Relaxed structures: P6/mmm LaGa2(0001) on Fm-3m BaF2(111)

1 cell of LaGa2(0001) on 1 of BaF2(111), with [2-1-10] along [10-1]; the film is strained by +1.6% and +1.6% in the plane and −1.8% along its normal. The learned potential PET-MAD placed the film on the substrate, for up to three pairs of terminations. DFT then relaxed up to 6 Å on each side of the interface, with the rest of the substrate held and the rest of the film rigid, and the same atoms of each slab alone.

The interface (6 Ba, 12 F, 6 Ga and 3 La atoms), relaxed in r2SCAN+rVV10:
27
Lattice="4.3524 0 0 -2.1762 3.7693 0 0 0 46.08" pbc="T T F"
F 2.177 3.768 6.872
Ba 2.173 1.251 7.697
F -0.001 2.509 8.605
F 2.177 1.258 10.341
Ba -0.005 2.512 11.251
F 0 0 12.152
F 0 2.513 13.929
Ba 0 0 14.817
F 2.176 1.256 15.706
F 0 0 17.483
Ba 2.176 1.256 18.371
F 0 2.513 19.26
F 2.176 1.256 21.036
Ba 0 2.513 21.926
F 0.001 0 22.824
F 0.003 2.513 24.586
Ba -2.172 3.769 25.489
F 2.18 1.256 26.438
La 2.179 1.257 28.919
Ga 0.003 0 31.103
Ga 0.002 2.513 31.073
La 2.178 1.257 33.325
Ga 0.004 2.512 35.521
Ga -2.173 3.769 35.521
La 2.185 1.254 37.657
Ga 0.008 2.504 39.452
Ga -2.168 3.759 39.453

The strained slab of P6/mmm LaGa2(0001) alone (6 Ga and 3 La atoms), relaxed in r2SCAN+rVV10:
9
Lattice="4.3524 0 0 -2.1762 3.7693 0 0 0 24" pbc="T T F"
La 2.182 1.256 6.792
Ga 0.007 2.511 8.731
Ga -2.167 3.766 8.767
La 2.182 1.256 11.024
Ga 0.006 2.512 13.172
Ga -2.17 3.768 13.172
La 2.188 1.254 15.308
Ga 0.011 2.503 17.103
Ga -2.166 3.759 17.104

The interface (6 Ba, 12 F, 6 Ga and 3 La atoms), relaxed in r2SCAN+rVV10:
27
Lattice="4.3524 0 0 -2.1762 3.7693 0 0 0 46.08" pbc="T T F"
F 2.177 3.768 7.031
Ba 2.173 1.251 7.856
F -0.001 2.509 8.764
F 2.177 1.258 10.501
Ba -0.005 2.512 11.41
F 0 0 12.311
F 0 2.513 14.088
Ba 0 0 14.977
F 2.176 1.256 15.865
F 0 0 17.642
Ba 2.176 1.256 18.53
F 0 2.513 19.419
F 2.176 1.256 21.196
Ba -0.001 2.513 22.09
F 2.175 3.769 22.994
F -0.002 2.511 24.749
Ba 2.173 3.768 25.656
F 2.175 1.253 26.403
Ga 2.157 1.26 28.548
Ga -0.013 2.513 28.883
La 4.34 0 30.574
Ga 2.168 1.253 32.857
Ga -0.008 2.509 32.857
La 2.175 3.765 34.952
Ga -0.006 2.504 37.238
Ga 2.17 1.249 37.261
La 2.168 3.766 39.111

The strained slab of P6/mmm LaGa2(0001) alone (6 Ga and 3 La atoms), relaxed in r2SCAN+rVV10:
9
Lattice="4.3524 0 0 -2.1762 3.7693 0 0 0 24" pbc="T T F"
Ga 2.158 1.251 6.744
Ga -0.01 2.503 6.745
La 2.163 3.762 8.589
Ga 2.161 1.249 10.872
Ga -0.015 2.506 10.872
La 2.168 3.761 12.966
Ga 2.162 1.245 15.275
Ga -0.013 2.501 15.252
La 2.16 3.762 17.125
